Relaxed structures from a DFT study of these cases:
- Mo(CO)6 adsorbed on a full inhibitor layer of 1,2,4-triazole (bound by triazole + NH2* → C2H2N3* + NH3; 3.4 per nm²) on amorphous Si3N4 with 4.3 NH2 and 4.3 NH per nm²
- the reaction [C2H2N3]* + Mo(CO)6 → [C2H2N3]Mo(CO)5* + CO at a full inhibitor layer of 1,2,4-triazole (bound by triazole + NH2* → C2H2N3* + NH3; 3.4 per nm²) on amorphous Si3N4 with 4.3 NH2 and 4.3 NH per nm²
- the reaction Mo(CO)6 → Mo(CO)5* + CO at a full inhibitor layer of 1,2,4-triazole (bound by triazole + NH2* → C2H2N3* + NH3; 3.4 per nm²) on amorphous Si3N4 with 4.3 NH2 and 4.3 NH per nm²
- the reaction Mo(CO)6 → MoC6O6(NH2)* (in which the surface's Si-N bond parts, with what it took from the surface in brackets) at a full inhibitor layer of 1,2,4-triazole (bound by triazole + NH2* → C2H2N3* + NH3; 3.4 per nm²) on amorphous Si3N4 with 4.3 NH2 and 4.3 NH per nm²
- Mo(CO)6 adsorbed on a full inhibitor layer of 1,2,4-triazole (bound by triazole + NH2* → C2H2N3* + NH3; 3.4 per nm²), less one molecule per cell, on amorphous Si3N4 with 4.3 NH2 and 4.3 NH per nm²
- the reaction [C2H2N3]* + Mo(CO)6 → [C2H2N3]Mo(CO)5* + CO at a full inhibitor layer of 1,2,4-triazole (bound by triazole + NH2* → C2H2N3* + NH3; 3.4 per nm²), less one molecule per cell, on amorphous Si3N4 with 4.3 NH2 and 4.3 NH per nm²
- the reaction Mo(CO)6 → Mo(CO)5* + CO at a full inhibitor layer of 1,2,4-triazole (bound by triazole + NH2* → C2H2N3* + NH3; 3.4 per nm²), less one molecule per cell, on amorphous Si3N4 with 4.3 NH2 and 4.3 NH per nm²
- the reaction Mo(CO)6 → MoC6O6(NH2)* (in which the surface's Si-N bond parts, with what it took from the surface in brackets) at a full inhibitor layer of 1,2,4-triazole (bound by triazole + NH2* → C2H2N3* + NH3; 3.4 per nm²), less one molecule per cell, on amorphous Si3N4 with 4.3 NH2 and 4.3 NH per nm²

They can include metastable forms and reference structures, such as a clean host or a free molecule. Learned potentials proposed many of the starting structures, and made any amorphous part.

A slab (C14H28MoN54O6Si31), relaxed in r2SCAN+rVV10 with the first 39 atoms held:
134
Lattice="10.7284 0 0 0.5929 10.8538 0 0 0 30" pbc="T T F"
H 2.188 4.547 6
H 5.754 2.33 6.18
H 10.494 4.261 6.169
H 3.997 7.335 6.398
H 6.981 8.052 6.417
H 3.483 2.948 6.589
H 6.258 10.457 6.727
H 5.228 4.859 6.786
Si 1.007 4.577 6.898
H 1.956 8.568 7.009
H 10.335 1.802 7.178
N 3.734 6.919 7.282
Si 5.192 1.868 7.478
N 3.711 2.662 7.536
N 8.811 6.255 7.483
H 2.967 10.382 7.474
N 5.474 0.144 7.553
H 8.732 0.884 7.606
H 11.187 8.916 7.608
N 0.959 6.191 7.706
Si 7.428 7.49 7.714
N 8.138 0.096 7.828
Si 4.791 5.75 7.882
Si 2.231 7.385 7.867
N 10.335 8.554 8.019
N 1.193 3.546 8.275
Si 10.277 6.88 8.401
N 3.258 10.443 8.433
Si 10.619 2.415 8.501
N 6.178 6.616 8.522
Si 6.697 0.455 8.707
N 6.376 2.136 8.839
Si 2.889 3.427 8.774
Si 9.291 9.658 8.783
Si 8.696 4.95 8.914
N 7.897 8.588 8.904
N 9.094 3.269 8.985
N 3.942 4.813 9.137
N 2.371 7.853 9.543
Si 2.266 0.799 9.612
N 0.549 1.151 9.567
Si 3.481 9.261 9.631
Si 7.487 3.028 9.842
N 9.803 5.958 9.788
N 7.274 4.74 9.892
N 3.079 2.269 9.998
N 4.98 8.641 10.022
Si 6.637 8.923 10.034
Si 6.426 6.201 10.219
N 7.109 10.533 10.334
N 9.654 10.556 10.297
Si 3.947 5.085 10.83
N 3.424 10.561 10.795
Si 10.534 0.276 10.901
Si 1.97 7.08 11.113
N 7.034 7.596 11.088
N 5.013 6.293 11.245
N 2.326 5.35 11.312
N 7.745 2.439 11.466
Si 10.023 5.759 11.456
Si 8.441 10.348 11.488
Si 3.666 2.461 11.615
N 4.667 3.793 11.634
Si 4.704 7.95 11.633
N 0.979 9.684 11.595
N 11.113 7.055 11.753
N 10.514 4.125 11.854
N 4.741 1.254 12.169
N 3.038 8 12.154
Si 4.373 10.701 12.242
N 10.481 1.366 12.284
Si 9.398 2.772 12.328
Si 1.44 4.248 12.331
N 8.985 8.866 12.289
Si 10.653 8.584 12.419
Si 6.44 1.687 12.505
N 8.688 6.024 12.491
Si 7.958 7.536 12.492
N 2.223 2.727 12.574
H 4.963 4.068 12.585
N 5.283 9.281 12.608
N 7.383 0.34 12.903
Si 2.141 9.379 12.853
Si 1.289 1.406 13.206
H 8.599 5.344 13.243
N 2.348 0.001 13.285
H 5.432 9.162 13.606
H 7.79 10.538 13.666
N 8.916 3.277 13.869
N 0.854 8.834 13.865
N 1.402 5.049 13.967
N 6.169 2.481 14.098
N 7.237 7.676 14.108
N 5.569 3.689 14.306
H 9.641 3.781 14.382
H 3.348 5.844 14.372
H 8.368 2.696 14.48
H 6.666 5.674 14.584
N 10.977 5.017 14.693
C 2.339 5.662 14.709
H 0.926 8.229 14.671
N 0.85 1.767 14.867
C 6.816 6.688 14.931
N 7.345 8.828 14.859
H 9.799 0.646 15.261
C 6.261 1.861 15.303
H 6.691 0.878 15.43
O 4.141 9.074 15.463
C 5.355 3.711 15.614
C 10.599 1.255 15.656
N 1.744 2.435 15.673
C 0.549 5.601 15.823
N 1.836 6.035 15.883
H 4.907 4.56 16.107
C 6.976 8.433 16.063
N 6.637 7.122 16.16
N 5.771 2.609 16.27
C 3.564 8.47 16.261
H 10.565 5.729 16.623
N 10.783 1.581 16.914
C 1.211 2.298 16.87
H 6.943 9.116 16.899
O 10.624 9.164 17.183
C 0.85 8.538 17.3
Mo 2.511 7.394 17.6
H 1.676 2.723 17.747
O 4.688 0.019 17.899
C 4.128 6.238 18.135
C 4.067 0.891 18.253
O 4.985 5.608 18.553
C 1.421 6.27 18.935
C 3.015 8.626 19.066
O 0.823 5.656 19.692
O 3.3 9.347 19.915

A slab (C13H28MoN54O5Si31), relaxed in r2SCAN+rVV10 with the first 39 atoms held:
132
Lattice="10.7284 0 0 0.5929 10.8538 0 0 0 30" pbc="T T F"
H 2.188 4.547 6
H 5.754 2.33 6.18
H 10.494 4.261 6.169
H 3.997 7.335 6.398
H 6.981 8.052 6.417
H 3.483 2.948 6.589
H 6.258 10.457 6.727
H 5.228 4.859 6.786
Si 1.007 4.577 6.898
H 1.956 8.568 7.009
H 10.335 1.802 7.178
N 3.734 6.919 7.282
Si 5.192 1.868 7.478
N 3.711 2.662 7.536
N 8.811 6.255 7.483
H 2.967 10.382 7.474
N 5.474 0.144 7.553
H 8.732 0.884 7.606
H 11.187 8.916 7.608
N 0.959 6.191 7.706
Si 7.428 7.49 7.714
N 8.138 0.096 7.828
Si 4.791 5.75 7.882
Si 2.231 7.385 7.867
N 10.335 8.554 8.019
N 1.193 3.546 8.275
Si 10.277 6.88 8.401
N 3.258 10.443 8.433
Si 10.619 2.415 8.501
N 6.178 6.616 8.522
Si 6.697 0.455 8.707
N 6.376 2.136 8.839
Si 2.889 3.427 8.774
Si 9.291 9.658 8.783
Si 8.696 4.95 8.914
N 7.897 8.588 8.904
N 9.094 3.269 8.985
N 3.942 4.813 9.137
N 2.371 7.853 9.543
Si 2.266 0.799 9.612
N 0.549 1.153 9.568
Si 3.482 9.261 9.631
Si 7.487 3.028 9.843
N 9.804 5.957 9.788
N 7.274 4.74 9.893
N 3.081 2.268 9.996
N 4.98 8.64 10.02
Si 6.638 8.923 10.034
Si 6.425 6.201 10.219
N 7.108 10.533 10.333
N 9.653 10.558 10.297
Si 3.947 5.084 10.831
N 3.425 10.56 10.794
Si 10.533 0.278 10.901
Si 1.97 7.08 11.113
N 7.033 7.596 11.089
N 5.013 6.293 11.245
N 2.327 5.351 11.316
N 7.744 2.441 11.467
Si 10.025 5.76 11.457
Si 8.44 10.348 11.488
Si 3.666 2.46 11.613
N 4.667 3.794 11.635
Si 4.705 7.951 11.631
N 0.978 9.685 11.59
N 0.385 7.056 11.751
N 10.516 4.126 11.858
N 4.742 1.253 12.166
N 3.039 8.001 12.153
Si 4.373 10.702 12.241
N 10.48 1.367 12.287
Si 9.397 2.774 12.329
Si 1.442 4.249 12.334
N 8.985 8.865 12.287
Si 10.653 8.585 12.416
Si 6.439 1.687 12.507
N 8.694 6.026 12.497
Si 7.958 7.536 12.493
N 2.223 2.725 12.568
H 4.957 4.066 12.588
N 5.285 9.281 12.606
Si 2.139 9.381 12.848
N 7.383 0.34 12.902
Si 1.29 1.407 13.204
H 8.588 5.333 13.236
N 2.348 0.001 13.281
H 5.43 9.162 13.604
H 7.799 10.54 13.668
N 8.911 3.283 13.868
N 0.854 8.836 13.861
N 1.413 5.043 13.974
N 6.163 2.473 14.103
N 7.232 7.678 14.109
N 5.546 3.673 14.315
H 3.32 5.954 14.321
H 9.644 3.763 14.393
H 8.33 2.722 14.466
H 6.627 5.685 14.587
N 0.287 4.942 14.736
C 2.336 5.709 14.689
H 0.927 8.233 14.668
N 0.876 1.771 14.87
C 6.799 6.695 14.933
N 7.367 8.826 14.862
H 9.803 0.701 15.31
C 6.224 1.833 15.301
H 6.66 0.853 15.422
O 4.205 9.157 15.469
C 5.295 3.669 15.617
C 10.64 1.272 15.686
N 1.826 2.384 15.656
C 0.587 5.542 15.858
N 1.847 6.051 15.879
H 4.823 4.506 16.109
C 7 8.435 16.067
N 6.636 7.131 16.164
C 3.589 8.53 16.219
N 5.699 2.558 16.266
H 10.622 5.629 16.68
N 0.159 1.555 16.944
C 1.339 2.23 16.87
H 6.99 9.116 16.906
O 10.593 9.191 17.102
C 0.834 8.589 17.222
Mo 2.511 7.474 17.549
H 1.854 2.615 17.738
C 4.109 6.309 18.117
O 4.949 5.665 18.547
C 3.039 8.789 18.935
C 1.436 6.434 18.962
O 3.353 9.572 19.715
O 0.852 5.887 19.778

A slab (C12H28MoN52O6Si31), relaxed in r2SCAN+rVV10 with the first 39 atoms held:
130
Lattice="10.7284 0 0 0.5929 10.8538 0 0 0 27.5" pbc="T T F"
H 2.188 4.547 6
H 5.754 2.33 6.18
H 10.494 4.261 6.169
H 3.997 7.335 6.398
H 6.981 8.052 6.417
H 3.483 2.948 6.589
H 6.258 10.457 6.727
H 5.228 4.859 6.786
Si 1.007 4.577 6.898
H 1.956 8.568 7.009
H 10.335 1.802 7.178
N 3.734 6.919 7.282
Si 5.192 1.868 7.478
N 3.711 2.662 7.536
N 8.811 6.255 7.483
H 2.967 10.382 7.474
N 5.474 0.144 7.553
H 8.732 0.884 7.605
H 11.187 8.916 7.608
N 0.959 6.191 7.706
Si 7.428 7.49 7.714
N 8.138 0.096 7.828
Si 4.791 5.75 7.882
Si 2.231 7.385 7.867
N 10.335 8.554 8.019
N 1.193 3.546 8.275
Si 10.277 6.88 8.401
N 3.258 10.443 8.433
Si 10.619 2.415 8.501
N 6.178 6.616 8.522
Si 6.697 0.455 8.707
N 6.376 2.136 8.839
Si 2.889 3.427 8.774
Si 9.291 9.658 8.783
Si 8.696 4.95 8.914
N 7.897 8.588 8.904
N 9.094 3.269 8.985
N 3.942 4.813 9.137
N 2.371 7.853 9.543
Si 2.258 0.799 9.612
N 0.536 1.14 9.566
Si 3.485 9.263 9.638
Si 7.5 3.027 9.843
N 9.802 5.957 9.79
N 7.271 4.739 9.887
N 3.071 2.268 10.001
N 4.982 8.651 10.049
Si 6.64 8.919 10.038
Si 6.418 6.195 10.212
N 7.103 10.53 10.346
N 9.644 10.516 10.321
Si 3.926 5.101 10.817
N 3.419 10.568 10.8
Si 10.525 0.263 10.904
Si 1.958 7.082 11.109
N 7.046 7.584 11.084
N 5.002 6.297 11.216
N 2.302 5.35 11.282
N 7.795 2.457 11.459
Si 10.025 5.755 11.456
Si 8.42 10.348 11.517
Si 3.669 2.456 11.618
N 4.635 3.806 11.602
N 0.964 9.68 11.618
N 11.098 7.064 11.749
Si 4.699 7.938 11.658
N 10.515 4.124 11.856
N 4.747 1.269 12.22
N 3.029 7.994 12.156
Si 4.383 10.711 12.24
N 10.494 1.355 12.285
Si 9.418 2.766 12.32
Si 1.44 4.246 12.327
Si 10.638 8.577 12.444
N 8.954 8.868 12.39
H 5.121 4.027 12.468
N 8.697 6.013 12.504
Si 7.935 7.507 12.501
Si 6.456 1.785 12.559
N 2.222 2.717 12.577
N 5.273 9.283 12.633
N 7.396 0.402 12.9
Si 2.137 9.365 12.857
Si 1.3 1.388 13.196
H 8.631 5.381 13.295
N 2.951 10.836 13.293
H 5.295 9.133 13.637
H 7.878 10.713 13.744
N 6.17 2.875 13.83
N 9.004 3.209 13.923
N 1.487 5.066 13.925
N 0.858 8.814 13.887
H 3.528 5.686 14.085
N 7.074 7.575 14.062
H 6.888 3.477 14.2
N 5.888 6.925 14.29
H 5.338 2.811 14.396
H 9.716 3.767 14.4
H 8.651 2.492 14.543
C 2.547 5.631 14.537
H 0.977 8.147 14.638
N 0.409 5.176 14.757
N 0.864 1.701 14.88
H 9.887 0.468 15.229
C 7.384 8.281 15.171
H 8.286 8.87 15.25
C 5.571 7.298 15.522
C 10.628 1.134 15.642
N 1.675 2.446 15.694
N 2.22 6.114 15.723
C 0.903 5.802 15.811
O 7.45 0.437 16.032
H 4.661 6.962 16.002
N 6.464 8.138 16.107
O 3.612 10.124 16.277
O 4.555 3.74 16.573
H 11.019 6.04 16.668
C 6.582 0.618 16.762
N 10.741 1.496 16.903
C 1.112 2.297 16.877
C 4.335 10.76 16.888
C 4.696 2.737 17.105
H 1.499 2.796 17.753
Mo 5.064 0.965 18.066
C 6.117 10.046 19.019
C 6.371 1.949 19.308
C 3.534 1.332 19.402
O 6.38 9.075 19.552
O 7.102 2.49 19.996
O 2.691 1.546 20.139

A slab (C12H28MoN52O6Si31), relaxed in r2SCAN+rVV10 with the first 39 atoms held:
130
Lattice="10.7284 0 0 0.5929 10.8538 0 0 0 27.5" pbc="T T F"
H 2.188 4.547 6
H 5.754 2.33 6.18
H 10.494 4.261 6.169
H 3.997 7.335 6.398
H 6.981 8.052 6.417
H 3.483 2.948 6.589
H 6.258 10.457 6.727
H 5.228 4.859 6.786
Si 1.007 4.577 6.898
H 1.956 8.568 7.009
H 10.335 1.802 7.178
N 3.734 6.919 7.282
Si 5.192 1.868 7.478
N 3.711 2.662 7.536
N 8.811 6.255 7.483
H 2.967 10.382 7.474
N 5.474 0.144 7.553
H 8.732 0.884 7.605
H 11.187 8.916 7.608
N 0.959 6.191 7.706
Si 7.428 7.49 7.714
N 8.138 0.096 7.828
Si 4.791 5.75 7.882
Si 2.231 7.385 7.867
N 10.335 8.554 8.019
N 1.193 3.546 8.275
Si 10.277 6.88 8.401
N 3.258 10.443 8.433
Si 10.619 2.415 8.501
N 6.178 6.616 8.522
Si 6.697 0.455 8.707
N 6.376 2.136 8.839
Si 2.889 3.427 8.774
Si 9.291 9.658 8.783
Si 8.696 4.95 8.914
N 7.897 8.588 8.904
N 9.094 3.269 8.985
N 3.942 4.813 9.137
N 2.371 7.853 9.543
Si 2.26 0.797 9.613
N 0.539 1.137 9.559
Si 3.487 9.261 9.631
Si 7.501 3.023 9.843
N 9.798 5.959 9.789
N 7.272 4.736 9.889
N 3.065 2.269 10.006
N 4.982 8.632 10.022
Si 6.643 8.918 10.038
Si 6.426 6.194 10.212
N 7.1 10.532 10.343
N 9.641 10.526 10.317
Si 3.929 5.101 10.824
N 3.43 10.563 10.799
Si 10.526 0.262 10.895
Si 1.954 7.082 11.108
N 7.065 7.577 11.07
N 5.017 6.292 11.248
N 2.304 5.351 11.288
N 7.796 2.445 11.456
Si 10.021 5.758 11.453
Si 8.418 10.362 11.518
Si 3.66 2.455 11.626
N 4.631 3.8 11.602
Si 4.691 7.946 11.633
N 0.969 9.678 11.603
N 11.096 7.066 11.749
N 10.511 4.126 11.852
N 3.031 7.995 12.148
N 4.742 1.272 12.232
Si 4.386 10.708 12.245
N 10.498 1.353 12.272
Si 9.422 2.761 12.314
Si 1.434 4.252 12.338
Si 10.636 8.585 12.438
N 8.953 8.88 12.373
H 5.13 3.991 12.47
N 8.686 6.007 12.505
Si 7.948 7.519 12.493
Si 6.457 1.776 12.558
N 2.217 2.722 12.597
N 5.282 9.278 12.593
Si 2.138 9.367 12.849
N 7.384 0.392 12.919
Si 1.294 1.385 13.201
N 2.952 10.834 13.297
H 8.831 5.54 13.396
H 5.587 9.204 13.559
H 7.825 10.656 13.733
N 6.182 2.923 13.8
N 9.014 3.151 13.934
N 1.433 5.087 13.927
N 0.858 8.827 13.875
N 7.054 7.495 14.038
H 6.244 5.516 14.086
H 7.01 3.336 14.217
H 3.476 5.632 14.248
H 9.683 3.774 14.392
H 8.8 2.372 14.544
H 5.442 2.733 14.461
C 2.458 5.639 14.608
C 6.335 6.479 14.571
H 0.962 8.178 14.644
N 0.294 5.271 14.66
N 0.805 1.666 14.876
N 6.985 8.56 14.9
H 9.914 0.305 15.18
C 10.566 1.057 15.601
N 1.483 2.529 15.695
C 0.724 5.92 15.728
N 2.054 6.18 15.741
N 5.807 6.816 15.731
C 6.234 8.095 15.886
O 7.415 0.74 16.222
O 8.513 5.261 16.342
O 4.309 3.847 16.407
H 10.782 6.221 16.517
H 5.988 8.702 16.743
N 10.556 1.497 16.842
C 0.854 2.392 16.846
C 7.262 1.628 16.928
C 7.942 4.503 16.982
C 5.219 3.632 17.063
H 1.146 2.957 17.718
Mo 6.894 3.216 18.167
C 8.625 2.81 19.218
C 5.804 1.981 19.406
C 6.468 4.812 19.396
O 9.584 2.622 19.802
O 5.197 1.3 20.09
O 6.225 5.706 20.061

A slab (C12H28MoN52O6Si31), relaxed in r2SCAN+rVV10 with the first 39 atoms held:
130
Lattice="10.7284 0 0 0.5929 10.8538 0 0 0 27.5" pbc="T T F"
H 2.188 4.547 6
H 5.754 2.33 6.18
H 10.494 4.261 6.169
H 3.997 7.335 6.398
H 6.981 8.052 6.417
H 3.483 2.948 6.589
H 6.258 10.457 6.727
H 5.228 4.859 6.786
Si 1.007 4.577 6.898
H 1.956 8.568 7.009
H 10.335 1.802 7.178
N 3.734 6.919 7.282
Si 5.192 1.868 7.478
N 3.711 2.662 7.536
N 8.811 6.255 7.483
H 2.967 10.382 7.474
N 5.474 0.144 7.553
H 8.732 0.884 7.605
H 11.187 8.916 7.608
N 0.959 6.191 7.706
Si 7.428 7.49 7.714
N 8.138 0.096 7.828
Si 4.791 5.75 7.882
Si 2.231 7.385 7.867
N 10.335 8.554 8.019
N 1.193 3.546 8.275
Si 10.277 6.88 8.401
N 3.258 10.443 8.433
Si 10.619 2.415 8.501
N 6.178 6.616 8.522
Si 6.697 0.455 8.707
N 6.376 2.136 8.839
Si 2.889 3.427 8.774
Si 9.291 9.658 8.783
Si 8.696 4.95 8.914
N 7.897 8.588 8.904
N 9.094 3.269 8.985
N 3.942 4.813 9.137
N 2.371 7.853 9.543
Si 2.259 0.798 9.613
N 0.537 1.141 9.567
Si 3.485 9.263 9.639
Si 7.499 3.025 9.844
N 9.803 5.956 9.787
N 7.272 4.738 9.89
N 3.071 2.267 10
N 4.98 8.647 10.044
Si 6.638 8.919 10.037
Si 6.418 6.194 10.211
N 7.102 10.53 10.344
N 9.643 10.522 10.32
Si 3.927 5.101 10.817
N 3.42 10.569 10.804
Si 10.525 0.266 10.904
Si 1.96 7.083 11.108
N 7.044 7.583 11.081
N 5.004 6.296 11.218
N 2.305 5.351 11.283
N 7.794 2.45 11.461
Si 10.031 5.756 11.453
Si 8.419 10.354 11.516
Si 3.67 2.453 11.617
N 4.635 3.804 11.602
N 0.964 9.683 11.617
N 11.101 7.066 11.744
Si 4.7 7.938 11.658
N 10.522 4.124 11.847
N 4.747 1.269 12.218
N 3.029 7.996 12.155
Si 4.385 10.71 12.248
N 10.491 1.358 12.285
Si 9.421 2.772 12.313
Si 1.444 4.244 12.324
Si 10.637 8.578 12.439
N 8.952 8.869 12.383
H 5.114 4.021 12.473
N 8.708 6.018 12.502
Si 7.935 7.506 12.493
Si 6.452 1.783 12.562
N 2.222 2.712 12.577
N 5.282 9.283 12.619
N 7.394 0.399 12.913
Si 2.136 9.365 12.857
Si 1.299 1.387 13.198
H 8.61 5.36 13.269
N 2.949 10.832 13.303
H 5.345 9.14 13.621
H 7.778 10.656 13.702
N 6.166 2.878 13.834
N 9 3.251 13.9
N 1.502 5.062 13.923
N 0.854 8.811 13.884
H 3.531 5.73 14.044
N 7.088 7.553 14.064
H 6.879 3.491 14.199
N 5.865 6.978 14.299
H 5.358 2.769 14.428
H 9.715 3.796 14.387
H 8.604 2.568 14.529
C 2.563 5.642 14.519
H 0.968 8.143 14.635
N 0.44 5.142 14.78
N 0.839 1.701 14.874
H 9.785 0.564 15.15
C 7.561 8.023 15.239
H 8.525 8.506 15.321
O 5.716 10.822 15.279
C 10.553 1.177 15.6
C 5.69 7.165 15.6
N 1.678 2.37 15.727
N 2.253 6.104 15.718
C 0.943 5.766 15.83
H 4.787 6.842 16.1
N 6.713 7.802 16.225
C 5.613 0.236 16.282
H 0.344 5.982 16.701
O 7.828 3.311 16.825
N 10.66 1.495 16.872
C 1.082 2.227 16.894
C 7.376 2.355 17.26
O 9.546 9.642 17.292
C 8.689 10.344 17.566
H 1.487 2.665 17.792
Mo 6.494 0.685 18.058
C 4.872 1.834 18.578
O 3.97 2.47 18.865
C 6.16 9.885 18.881
O 5.633 8.987 19.339
C 7.401 1.108 19.867
O 7.907 1.342 20.86

A slab (C6H28N52Si31), relaxed in r2SCAN+rVV10 with the first 39 atoms held:
117
Lattice="10.7284 0 0 0.5929 10.8538 0 0 0 25" pbc="T T F"
H 2.188 4.547 6
H 5.754 2.33 6.18
H 10.494 4.261 6.169
H 3.997 7.335 6.398
H 6.981 8.052 6.418
H 3.483 2.948 6.589
H 6.258 10.457 6.727
H 5.228 4.859 6.786
Si 1.007 4.577 6.898
H 1.956 8.568 7.009
H 10.335 1.802 7.179
N 3.734 6.919 7.282
Si 5.192 1.868 7.478
N 3.711 2.662 7.536
N 8.811 6.255 7.483
H 2.967 10.382 7.474
N 5.474 0.144 7.553
H 8.732 0.884 7.606
H 11.187 8.916 7.608
N 0.959 6.191 7.706
Si 7.428 7.49 7.714
N 8.138 0.096 7.828
Si 4.791 5.75 7.882
Si 2.231 7.385 7.867
N 10.335 8.554 8.019
N 1.193 3.546 8.275
Si 10.277 6.88 8.401
N 3.258 10.443 8.433
Si 10.619 2.415 8.501
N 6.178 6.616 8.522
Si 6.697 0.455 8.707
N 6.376 2.136 8.839
Si 2.889 3.427 8.774
Si 9.291 9.658 8.783
Si 8.696 4.95 8.914
N 7.897 8.588 8.904
N 9.094 3.269 8.985
N 3.942 4.813 9.137
N 2.371 7.853 9.543
Si 2.258 0.798 9.612
N 0.536 1.142 9.568
Si 3.484 9.263 9.639
Si 7.499 3.026 9.844
N 9.802 5.957 9.789
N 7.272 4.738 9.889
N 3.075 2.265 9.997
N 4.981 8.652 10.049
Si 6.64 8.919 10.037
Si 6.418 6.195 10.212
N 7.102 10.53 10.345
N 9.643 10.521 10.32
Si 3.926 5.1 10.817
N 3.415 10.568 10.804
Si 10.524 0.266 10.905
Si 1.959 7.081 11.107
N 7.043 7.585 11.085
N 5.001 6.297 11.214
N 2.301 5.348 11.278
N 7.792 2.453 11.462
Si 10.026 5.757 11.455
Si 8.419 10.353 11.516
Si 3.669 2.453 11.615
N 4.635 3.803 11.603
N 0.963 9.683 11.619
N 11.099 7.065 11.745
Si 4.7 7.938 11.658
N 10.515 4.124 11.85
N 4.745 1.267 12.221
N 3.029 7.994 12.154
Si 4.379 10.71 12.245
N 10.489 1.356 12.288
Si 9.418 2.77 12.32
Si 1.44 4.241 12.319
Si 10.637 8.577 12.441
N 8.953 8.872 12.385
H 5.112 4.02 12.476
N 8.702 6.018 12.505
Si 7.935 7.51 12.5
Si 6.45 1.785 12.561
N 2.218 2.711 12.565
N 5.273 9.282 12.634
N 7.391 0.401 12.91
Si 2.135 9.363 12.857
Si 1.298 1.389 13.198
H 8.618 5.373 13.284
N 2.948 10.831 13.304
H 5.298 9.129 13.637
H 7.797 10.668 13.712
N 6.164 2.881 13.83
N 9.004 3.235 13.916
N 1.499 5.057 13.918
N 0.856 8.807 13.885
H 3.537 5.694 14.043
N 7.076 7.577 14.06
H 6.891 3.478 14.193
N 5.893 6.919 14.276
H 5.375 2.757 14.446
H 9.725 3.783 14.39
H 8.641 2.531 14.543
C 2.567 5.622 14.516
H 0.973 8.131 14.628
N 0.439 5.146 14.774
N 0.868 1.723 14.874
H 9.847 0.558 15.242
C 7.4 8.238 15.195
H 8.307 8.82 15.289
C 5.592 7.244 15.527
C 10.627 1.183 15.651
N 1.739 2.404 15.687
N 2.262 6.084 15.715
C 0.949 5.761 15.826
H 4.687 6.893 16.004
N 6.494 8.055 16.135
H 0.353 5.98 16.7
N 10.795 1.499 16.916
C 1.205 2.246 16.881
H 1.649 2.686 17.76

A slab (C12H28MoN52O6Si31), relaxed in r2SCAN+rVV10 with the first 39 atoms held:
130
Lattice="10.7284 0 0 0.5929 10.8538 0 0 0 27.5" pbc="T T F"
H 2.188 4.547 6
H 5.754 2.33 6.18
H 10.494 4.261 6.169
H 3.997 7.335 6.398
H 6.981 8.052 6.417
H 3.483 2.948 6.589
H 6.258 10.457 6.727
H 5.228 4.859 6.786
Si 1.007 4.577 6.898
H 1.956 8.568 7.009
H 10.335 1.802 7.178
N 3.734 6.919 7.282
Si 5.192 1.868 7.478
N 3.711 2.662 7.536
N 8.811 6.255 7.483
H 2.967 10.382 7.474
N 5.474 0.144 7.553
H 8.732 0.884 7.605
H 11.187 8.916 7.608
N 0.959 6.191 7.706
Si 7.428 7.49 7.714
N 8.138 0.096 7.828
Si 4.791 5.75 7.882
Si 2.231 7.385 7.867
N 10.335 8.554 8.019
N 1.193 3.546 8.275
Si 10.277 6.88 8.401
N 3.258 10.443 8.433
Si 10.619 2.415 8.501
N 6.178 6.616 8.522
Si 6.697 0.455 8.707
N 6.376 2.136 8.839
Si 2.889 3.427 8.774
Si 9.291 9.658 8.783
Si 8.696 4.95 8.914
N 7.897 8.588 8.904
N 9.094 3.269 8.985
N 3.942 4.813 9.137
N 2.371 7.853 9.543
Si 2.265 0.8 9.613
N 0.542 1.144 9.568
Si 3.489 9.262 9.641
Si 7.495 3.027 9.842
N 9.801 5.959 9.787
N 7.271 4.739 9.888
N 3.085 2.272 10.002
Si 6.639 8.919 10.041
N 4.983 8.647 10.054
Si 6.417 6.197 10.211
N 7.105 10.531 10.35
N 9.645 10.52 10.322
Si 3.921 5.109 10.809
N 3.43 10.573 10.799
Si 10.53 0.263 10.906
Si 1.96 7.093 11.112
N 7.042 7.583 11.087
N 5 6.297 11.211
N 2.305 5.356 11.288
N 7.775 2.452 11.461
Si 10.028 5.759 11.452
Si 8.424 10.342 11.52
Si 3.671 2.464 11.62
N 4.653 3.814 11.609
N 0.964 9.677 11.614
N 11.099 7.068 11.745
Si 4.709 7.939 11.677
N 10.512 4.122 11.838
N 4.746 1.279 12.228
N 3.033 8.004 12.157
Si 4.379 10.713 12.249
N 10.496 1.361 12.283
Si 9.42 2.768 12.313
Si 1.433 4.253 12.325
Si 10.636 8.578 12.449
N 8.948 8.864 12.393
H 5.059 4.153 12.47
N 8.703 6.014 12.501
Si 7.925 7.503 12.508
Si 6.454 1.754 12.558
N 2.229 2.731 12.566
N 5.284 9.296 12.632
N 7.403 0.393 12.915
Si 2.133 9.373 12.862
Si 1.305 1.405 13.198
H 8.665 5.397 13.305
N 2.942 10.846 13.286
H 5.331 9.151 13.636
H 7.871 10.683 13.745
N 8.975 3.216 13.9
N 1.439 5.081 13.911
N 0.853 8.824 13.886
N 6.208 2.764 13.982
H 6.866 3.539 14.039
H 3.418 5.878 14.034
H 5.254 3.096 14.068
N 7.04 7.482 14.055
N 5.785 6.934 14.193
H 9.683 3.772 14.391
H 8.628 2.494 14.521
C 2.456 5.735 14.508
H 0.962 8.195 14.67
N 0.365 5.116 14.755
N 0.906 1.771 14.864
H 9.94 0.546 15.256
C 7.506 7.767 15.294
C 5.591 6.956 15.507
H 8.479 8.202 15.466
C 10.692 1.207 15.654
N 1.771 2.48 15.661
N 2.106 6.201 15.691
O 4.786 10.424 15.702
C 0.818 5.786 15.8
C 4.853 0.494 15.878
H 4.665 6.623 15.956
N 6.626 7.455 16.223
C 7.533 0.452 16.26
Mo 6.205 1.963 16.289
O 8.791 10.373 16.387
C 7.681 3.317 16.741
H 10.927 5.975 16.664
C 4.764 3.365 16.757
N 0.133 1.54 16.913
C 1.251 2.317 16.862
O 8.513 4.055 17.012
O 3.998 4.094 17.19
H 1.688 2.78 17.733
C 6.075 1.511 18.2
O 6.333 5.452 18.969
C 7.19 6.152 19.179
O 5.997 1.253 19.315
